Relaxed point defects in TaMnAl (Cmcm)

Each is one defect in a periodic cell, named by the atoms that it adds and removes. Nearby atoms may have rearranged, and its site needn't be the most stable one. Unless it was free, the lattice is the bulk crystal's, which may come from another functional.

One Ta vacancy (Al16Mn16Ta15), relaxed in r2SCAN:
47
Lattice="2.518 4.3844 -8.1879 -2.518 -4.3844 -8.1879 -10.0145 -0.0332 0" pbc="T T T"
Mn -1.252 0.764 -14.358
Mn -8.76 0.913 -14.35
Mn -3.744 0.711 -14.338
Mn -6.288 0.911 -14.343
Ta -7.514 -1.427 -12.784
Ta -2.512 -1.43 -12.817
Al -5.018 -0.002 -12.304
Al -0.008 0.027 -12.293
Ta -7.529 1.4 -11.753
Ta -2.513 1.431 -11.79
Al -2.522 -2.85 -10.32
Al -7.503 -2.838 -10.251
Mn -6.267 -0.734 -10.252
Mn -8.764 -0.753 -10.235
Mn -3.748 -0.739 -10.249
Mn -1.252 -0.746 -10.225
Al -4.98 1.549 -10.237
Al 0.006 1.544 -10.19
Ta -10.017 -3.007 -8.741
Ta -5.053 -2.975 -8.717
Ta -7.518 1.403 -8.689
Ta -2.508 1.404 -8.687
Al -7.535 -4.38 -8.19
Al -5.031 0.007 -8.206
Al -7.497 4.335 -8.212
Al -9.988 -0.136 -8.141
Ta -7.464 -1.456 -7.732
Al -2.574 -1.402 -7.75
Ta 0.01 2.946 -7.687
Ta -4.993 2.951 -7.7
Mn -6.264 0.717 -6.152
Mn -1.265 0.689 -6.155
Al -2.526 2.825 -6.156
Al -5.082 -1.568 -6.135
Mn -8.765 0.675 -6.148
Mn -3.763 0.715 -6.142
Al -7.512 2.81 -6.147
Ta -7.477 -1.46 -4.578
Ta -2.555 -1.436 -4.514
Al -10.02 -0.182 -4.18
Al -5.012 -0.011 -4.097
Ta -7.521 1.391 -3.607
Ta -2.52 1.418 -3.621
Mn -8.761 -0.747 -2.067
Mn -6.259 -0.742 -2.051
Mn -1.255 -0.731 -2.059
Mn -3.75 -0.74 -2.035

One Mn vacancy (Al16Mn15Ta16, net moment 3.5 μB), relaxed in r2SCAN:
47
Lattice="2.518 4.3844 -8.1879 -2.518 -4.3844 -8.1879 -10.0145 -0.0332 0" pbc="T T T"
Mn -8.77 0.676 -14.329
Mn -6.264 0.663 -14.329
Mn -3.771 0.698 -14.329
Mn -1.256 0.71 -14.329
Ta -7.482 -1.467 -12.778
Ta -2.477 -1.402 -12.741
Al -10.006 -0.054 -12.268
Al -5.012 -0.053 -12.293
Ta -7.528 1.405 -11.788
Ta -2.52 1.414 -11.79
Al -2.517 -2.828 -10.257
Al -7.526 -2.843 -10.224
Mn -8.784 -0.755 -10.179
Mn -6.269 -0.749 -10.232
Mn -3.757 -0.732 -10.231
Mn -1.25 -0.737 -10.205
Al -5.008 1.541 -10.246
Al 0.001 1.556 -10.213
Ta -10.046 -2.98 -8.682
Ta -5.038 -2.97 -8.68
Ta -7.522 1.394 -8.688
Ta -2.554 1.418 -8.75
Al -4.997 -0.009 -8.18
Al -7.488 4.33 -8.202
Al -2.494 4.331 -8.177
Al -0.116 0.072 -8.096
Ta -7.523 -1.451 -7.688
Ta -2.542 -1.5 -7.737
Ta -4.964 2.918 -7.691
Ta 0.041 2.982 -7.729
Al -10.052 -1.604 -6.141
Al -5.047 -1.592 -6.141
Mn -3.542 0.585 -6.141
Mn -8.739 0.688 -6.141
Mn -6.231 0.716 -6.141
Al -2.342 2.694 -6.141
Al -7.515 2.788 -6.141
Ta -7.523 -1.451 -4.594
Ta -2.542 -1.5 -4.545
Al -0.116 0.072 -4.186
Al -4.997 -0.009 -4.102
Ta -7.522 1.394 -3.593
Ta -2.554 1.418 -3.532
Mn -8.784 -0.755 -2.103
Mn -6.269 -0.749 -2.05
Mn -3.757 -0.732 -2.051
Mn -1.25 -0.737 -2.077

One Al vacancy (Al15Mn16Ta16, net moment 0.1 μB), relaxed in r2SCAN:
47
Lattice="2.518 4.3844 -8.1879 -2.518 -4.3844 -8.1879 -10.0145 -0.0332 0" pbc="T T T"
Mn -1.207 0.696 -14.576
Mn -8.799 0.659 -14.55
Mn -6.277 0.697 -14.33
Mn -3.739 0.699 -14.329
Ta -7.507 -1.457 -12.802
Ta -2.495 -1.447 -12.773
Al -0.001 0.036 -12.379
Al -5.006 -0.01 -12.282
Ta -7.506 1.391 -11.776
Ta -2.51 1.42 -11.795
Mn -8.766 -0.741 -10.282
Mn -1.233 -0.721 -10.278
Al 0.035 1.572 -10.27
Al -7.514 -2.832 -10.241
Mn -6.252 -0.747 -10.238
Mn -3.735 -0.734 -10.236
Al -5 1.556 -10.24
Al -2.49 -2.824 -10.108
Ta -9.981 -2.934 -8.684
Ta -5.09 -2.925 -8.696
Ta -7.51 1.343 -8.694
Ta -2.503 1.422 -8.688
Al -5.007 -0.017 -8.188
Al 0 0 -8.188
Ta -7.512 -1.455 -7.687
Ta -2.504 -1.376 -7.682
Ta -4.924 2.892 -7.68
Ta -0.033 2.901 -7.691
Al -7.525 2.791 -6.268
Al -10.05 -1.605 -6.106
Al -5.015 -1.589 -6.136
Mn -8.782 0.687 -6.098
Mn -6.28 0.701 -6.139
Mn -3.762 0.714 -6.137
Mn -1.249 0.707 -6.094
Al -2.5 2.799 -6.135
Ta -7.504 -1.453 -4.581
Ta -2.508 -1.424 -4.6
Al -5.009 -0.023 -4.093
Al -10.014 -0.069 -3.997
Ta -7.519 1.414 -3.602
Ta -2.507 1.423 -3.574
Mn -6.276 -0.732 -2.047
Mn -3.737 -0.73 -2.046
Mn -8.808 -0.729 -1.8
Mn -1.216 -0.693 -1.826
Al -5.007 -0.017 0
